Relaxed structures: Pm-3m PrMg(100) on P-3m1 Mg3Sb2(0001)

6 cells of PrMg(100) on 5 of Mg3Sb2(0001), with [001] along [1-100]; the film is strained by +1.0% and −2.8% in the plane and +1.5% along its normal. The learned potential PET-MAD placed the film on the substrate, for up to three pairs of terminations. DFT then relaxed up to 6 Å on each side of the interface, with the rest of the substrate held and the rest of the film rigid, and the same atoms of each slab alone.

The interface (78 Mg, 18 Pr and 40 Sb atoms), relaxed in r2SCAN+rVV10:
136
Lattice="0 7.8965 0 -11.3976 -3.9483 0 0 0 51.84" pbc="T T F"
Mg -9.12 -2.626 6.621
Mg -6.841 1.322 6.621
Mg -2.282 1.322 6.621
Mg -4.561 5.27 6.621
Mg -0.002 5.27 6.621
Sb -6.84 -1.31 7.332
Sb -9.12 2.638 7.332
Sb -4.561 2.638 7.332
Sb -0.002 2.638 7.332
Sb -2.281 6.586 7.332
Mg -11.39 -3.945 9.069
Mg -9.11 0.003 9.069
Mg -4.551 0.003 9.069
Mg -6.831 3.952 9.069
Mg -2.272 3.952 9.069
Sb -9.117 -2.633 10.658
Sb -6.838 1.315 10.658
Sb -2.279 1.315 10.658
Sb -4.558 5.263 10.658
Sb 0.001 5.263 10.658
Mg -6.839 -1.316 11.663
Mg -9.118 2.632 11.663
Mg -4.559 2.632 11.663
Mg 0 2.632 11.663
Mg -2.28 6.58 11.663
Mg -9.118 -2.632 13.581
Mg -6.839 1.316 13.581
Mg -2.28 1.316 13.581
Mg -4.559 5.264 13.581
Mg 0 5.264 13.581
Sb -6.839 -1.316 14.586
Sb -9.118 2.632 14.586
Sb -4.559 2.632 14.586
Sb 0 2.632 14.586
Sb -2.28 6.58 14.586
Mg -9.118 0 16.224
Mg -4.559 0 16.224
Mg 0 0 16.224
Mg -6.839 3.948 16.224
Mg -2.28 3.948 16.224
Sb -9.118 -2.632 17.861
Sb -6.839 1.316 17.861
Sb -2.28 1.316 17.861
Sb -4.559 5.264 17.861
Sb 0 5.264 17.861
Mg -6.839 -1.316 18.866
Mg -9.118 2.632 18.866
Mg -4.559 2.632 18.866
Mg 0 2.632 18.866
Mg -2.28 6.58 18.866
Mg -9.118 -2.632 20.784
Mg -6.839 1.316 20.784
Mg -2.28 1.316 20.784
Mg -4.559 5.264 20.784
Mg 0 5.264 20.784
Sb -6.839 -1.316 21.789
Sb -9.118 2.632 21.789
Sb -4.559 2.632 21.789
Sb 0 2.632 21.789
Sb -2.28 6.58 21.789
Mg -9.118 0 23.427
Mg -4.559 0 23.427
Mg 0 0 23.427
Mg -6.839 3.948 23.427
Mg -2.28 3.948 23.427
Sb -9.118 -2.632 25.064
Sb -6.839 1.316 25.064
Sb -2.28 1.316 25.064
Sb -4.559 5.264 25.064
Sb 0 5.264 25.064
Mg -6.839 -1.316 26.07
Mg -9.118 2.632 26.07
Mg -4.559 2.632 26.07
Mg 0 2.632 26.07
Mg -2.28 6.58 26.07
Mg -9.118 -2.632 27.987
Mg -6.839 1.316 27.987
Mg -2.28 1.316 27.987
Mg -4.559 5.264 27.987
Mg 0 5.264 27.987
Sb -6.809 -1.321 28.977
Sb -4.558 2.667 29.003
Sb -2.304 6.576 28.972
Sb -11.396 -1.33 29.071
Sb -9.12 2.617 29.069
Mg -6.876 3.96 30.472
Mg -2.243 3.962 30.466
Mg -4.561 0.261 30.591
Mg -8.862 -0.137 30.658
Mg -0.257 7.759 30.666
Mg -9.115 2.539 32.102
Mg -0.009 2.544 32.107
Mg -6.116 -1.662 32.253
Mg -4.556 3.347 32.337
Mg -3.012 6.233 32.252
Sb -8.923 -2.564 32.404
Sb -0.208 5.337 32.416
Sb -6.717 1.167 32.544
Sb -2.397 1.159 32.551
Pr -9.451 -0.041 34.445
Pr -11.054 3.922 34.461
Sb -4.56 5.457 34.501
Pr -7.128 3.746 34.599
Pr -1.988 3.743 34.609
Pr -6.259 0.036 35.558
Pr -2.87 0.049 35.564
Mg -8.457 -2.137 37.085
Mg -8.562 2.058 37.067
Mg -0.555 2.064 37.078
Mg -4.569 2.417 37.051
Mg -0.674 5.758 37.085
Mg -4.564 5.561 37.301
Pr -6.439 -0.01 39.111
Pr -2.677 -0.014 39.095
Pr -10.352 3.907 39.148
Pr -10.177 -0.029 39.154
Pr -6.562 3.862 39.205
Pr -2.569 3.859 39.204
Mg -8.362 -2.021 41.103
Mg -8.362 1.928 41.103
Mg -4.563 1.928 41.103
Mg -0.764 1.928 41.103
Mg -4.563 5.876 41.103
Mg -0.764 5.876 41.103
Pr -10.263 -0.048 43.16
Pr -6.464 -0.048 43.16
Pr -2.665 -0.048 43.16
Pr -10.263 3.901 43.16
Pr -6.464 3.901 43.16
Pr -2.665 3.901 43.16
Mg -8.362 -2.025 45.227
Mg -8.362 1.923 45.227
Mg -4.562 1.923 45.227
Mg -0.763 1.923 45.227
Mg -4.562 5.871 45.227
Mg -0.763 5.871 45.227

The strained slab of Pm-3m PrMg(100) alone (18 Mg and 18 Pr atoms), relaxed in r2SCAN+rVV10:
36
Lattice="0 7.8965 0 -11.3976 -3.9483 0 0 0 24" pbc="T T F"
Pr -10.262 -0.068 7.14
Pr -6.463 -0.068 7.14
Pr -2.663 -0.068 7.14
Pr -10.262 3.88 7.14
Pr -6.463 3.88 7.14
Pr -2.663 3.88 7.14
Mg -8.362 -2.042 9.025
Mg -8.362 1.906 9.026
Mg -4.563 1.906 9.026
Mg -0.764 1.906 9.025
Mg -4.563 5.855 9.025
Mg -0.764 5.855 9.025
Pr -10.262 -0.068 10.954
Pr -6.463 -0.068 10.954
Pr -2.663 -0.068 10.954
Pr -10.262 3.881 10.954
Pr -6.463 3.881 10.954
Pr -2.663 3.881 10.954
Mg -8.362 -2.042 12.926
Mg -8.362 1.906 12.926
Mg -4.562 1.906 12.926
Mg -0.763 1.906 12.926
Mg -4.562 5.855 12.926
Mg -0.763 5.855 12.926
Pr -10.263 -0.069 14.983
Pr -6.464 -0.069 14.983
Pr -2.664 -0.069 14.983
Pr -10.263 3.879 14.983
Pr -6.464 3.879 14.983
Pr -2.664 3.879 14.983
Mg -8.361 -2.047 17.05
Mg -8.361 1.902 17.05
Mg -4.562 1.902 17.05
Mg -0.763 1.902 17.05
Mg -4.562 5.85 17.05
Mg -0.763 5.85 17.05

The interface (78 Mg, 18 Pr and 40 Sb atoms), relaxed in r2SCAN+rVV10:
136
Lattice="0 7.8965 0 -11.3976 -3.9483 0 0 0 51.84" pbc="T T F"
Mg -9.12 -2.626 6.776
Mg -6.841 1.322 6.776
Mg -2.282 1.322 6.776
Mg -4.561 5.27 6.776
Mg -0.002 5.27 6.776
Sb -6.84 -1.31 7.487
Sb -9.12 2.638 7.487
Sb -4.561 2.638 7.487
Sb -0.002 2.638 7.487
Sb -2.281 6.586 7.487
Mg -11.39 -3.945 9.224
Mg -9.11 0.003 9.224
Mg -4.551 0.003 9.224
Mg -6.831 3.952 9.224
Mg -2.272 3.952 9.224
Sb -9.117 -2.633 10.812
Sb -6.838 1.315 10.812
Sb -2.279 1.315 10.812
Sb -4.558 5.263 10.812
Sb 0.001 5.263 10.812
Mg -6.839 -1.316 11.818
Mg -9.118 2.632 11.818
Mg -4.559 2.632 11.818
Mg 0 2.632 11.818
Mg -2.28 6.58 11.818
Mg -9.118 -2.632 13.736
Mg -6.839 1.316 13.736
Mg -2.28 1.316 13.736
Mg -4.559 5.264 13.736
Mg 0 5.264 13.736
Sb -6.839 -1.316 14.741
Sb -9.118 2.632 14.741
Sb -4.559 2.632 14.741
Sb 0 2.632 14.741
Sb -2.28 6.58 14.741
Mg -9.118 0 16.378
Mg -4.559 0 16.378
Mg 0 0 16.378
Mg -6.839 3.948 16.378
Mg -2.28 3.948 16.378
Sb -9.118 -2.632 18.016
Sb -6.839 1.316 18.016
Sb -2.28 1.316 18.016
Sb -4.559 5.264 18.016
Sb 0 5.264 18.016
Mg -6.839 -1.316 19.021
Mg -9.118 2.632 19.021
Mg -4.559 2.632 19.021
Mg 0 2.632 19.021
Mg -2.28 6.58 19.021
Mg -9.118 -2.632 20.939
Mg -6.839 1.316 20.939
Mg -2.28 1.316 20.939
Mg -4.559 5.264 20.939
Mg 0 5.264 20.939
Sb -6.839 -1.316 21.944
Sb -9.118 2.632 21.944
Sb -4.559 2.632 21.944
Sb 0 2.632 21.944
Sb -2.28 6.58 21.944
Mg -9.118 0 23.582
Mg -4.559 0 23.582
Mg 0 0 23.582
Mg -6.839 3.948 23.582
Mg -2.28 3.948 23.582
Sb -9.118 -2.632 25.219
Sb -6.839 1.316 25.219
Sb -2.28 1.316 25.219
Sb -4.559 5.264 25.219
Sb 0 5.264 25.219
Mg -6.839 -1.316 26.224
Mg -9.118 2.632 26.224
Mg -4.559 2.632 26.224
Mg 0 2.632 26.224
Mg -2.28 6.58 26.224
Mg -9.118 -2.632 28.142
Mg -6.839 1.316 28.142
Mg -2.28 1.316 28.142
Mg -4.559 5.264 28.142
Mg 0 5.264 28.142
Sb -11.385 -1.336 29.141
Sb -9.127 2.653 29.14
Sb -4.551 2.651 29.137
Sb -2.294 6.562 29.141
Sb -6.841 -1.341 29.201
Mg -6.828 3.949 30.692
Mg -4.525 -0.054 30.782
Mg -9.179 -0.044 30.78
Mg -0.039 -0.006 30.768
Mg -2.252 3.935 30.752
Sb -6.86 1.373 32.148
Sb -11.382 1.285 32.279
Sb -2.333 1.287 32.274
Sb -9.216 -2.554 32.866
Sb -4.512 5.341 32.853
Mg -6.861 -1.092 33.403
Mg -9.08 2.545 33.429
Mg -4.643 2.542 33.427
Mg -1.994 6.711 33.64
Mg -0.336 2.764 33.651
Mg -6.877 4.349 34.95
Mg -6.866 1.219 35.129
Mg -11.01 1.201 35.242
Mg -2.726 1.193 35.243
Mg -10.869 -3.506 35.262
Mg -2.876 4.39 35.252
Pr -8.822 -1.179 36.721
Pr -4.928 -1.183 36.721
Pr -8.777 2.763 37.292
Pr -4.961 2.772 37.287
Pr -1.055 2.834 37.432
Pr -1.292 6.771 37.431
Mg -6.87 0.618 39.041
Mg -6.879 4.968 39.07
Mg -10.568 -3.1 39.183
Mg -10.577 0.802 39.207
Mg -3.169 0.803 39.2
Mg -3.178 4.799 39.186
Pr -8.774 -1.145 41.152
Pr -4.975 -1.145 41.152
Pr -8.774 2.803 41.152
Pr -4.975 2.803 41.152
Pr -1.175 2.803 41.152
Pr -1.175 6.751 41.152
Mg -10.671 -3.121 43.184
Mg -10.671 0.827 43.184
Mg -6.871 0.827 43.184
Mg -3.072 0.827 43.184
Mg -6.871 4.776 43.184
Mg -3.072 4.776 43.184
Pr -8.774 -1.147 45.093
Pr -4.975 -1.147 45.093
Pr -8.774 2.801 45.093
Pr -4.975 2.801 45.093
Pr -1.175 2.801 45.093
Pr -1.175 6.749 45.093

The strained slab of Pm-3m PrMg(100) alone (18 Mg and 18 Pr atoms), relaxed in r2SCAN+rVV10:
36
Lattice="0 7.8965 0 -11.3976 -3.9483 0 0 0 24" pbc="T T F"
Mg -10.682 -3.156 7.069
Mg -10.682 0.792 7.069
Mg -6.882 0.792 7.069
Mg -3.083 0.792 7.069
Mg -6.882 4.74 7.069
Mg -3.083 4.74 7.069
Pr -8.782 -1.182 9.143
Pr -4.983 -1.182 9.143
Pr -8.782 2.766 9.143
Pr -4.983 2.766 9.143
Pr -1.184 2.766 9.143
Pr -1.184 6.715 9.143
Mg -10.682 -3.156 11.128
Mg -10.682 0.792 11.128
Mg -6.883 0.792 11.128
Mg -3.083 0.792 11.128
Mg -6.883 4.741 11.128
Mg -3.083 4.741 11.128
Pr -8.783 -1.181 13.105
Pr -4.983 -1.181 13.105
Pr -8.783 2.767 13.105
Pr -4.983 2.767 13.105
Pr -1.184 2.767 13.105
Pr -1.184 6.715 13.105
Mg -10.679 -3.157 15.138
Mg -10.679 0.791 15.138
Mg -6.88 0.791 15.138
Mg -3.081 0.791 15.138
Mg -6.88 4.739 15.138
Mg -3.081 4.739 15.138
Pr -8.783 -1.183 17.047
Pr -4.983 -1.183 17.047
Pr -8.783 2.765 17.047
Pr -4.983 2.765 17.047
Pr -1.184 2.765 17.047
Pr -1.184 6.713 17.047
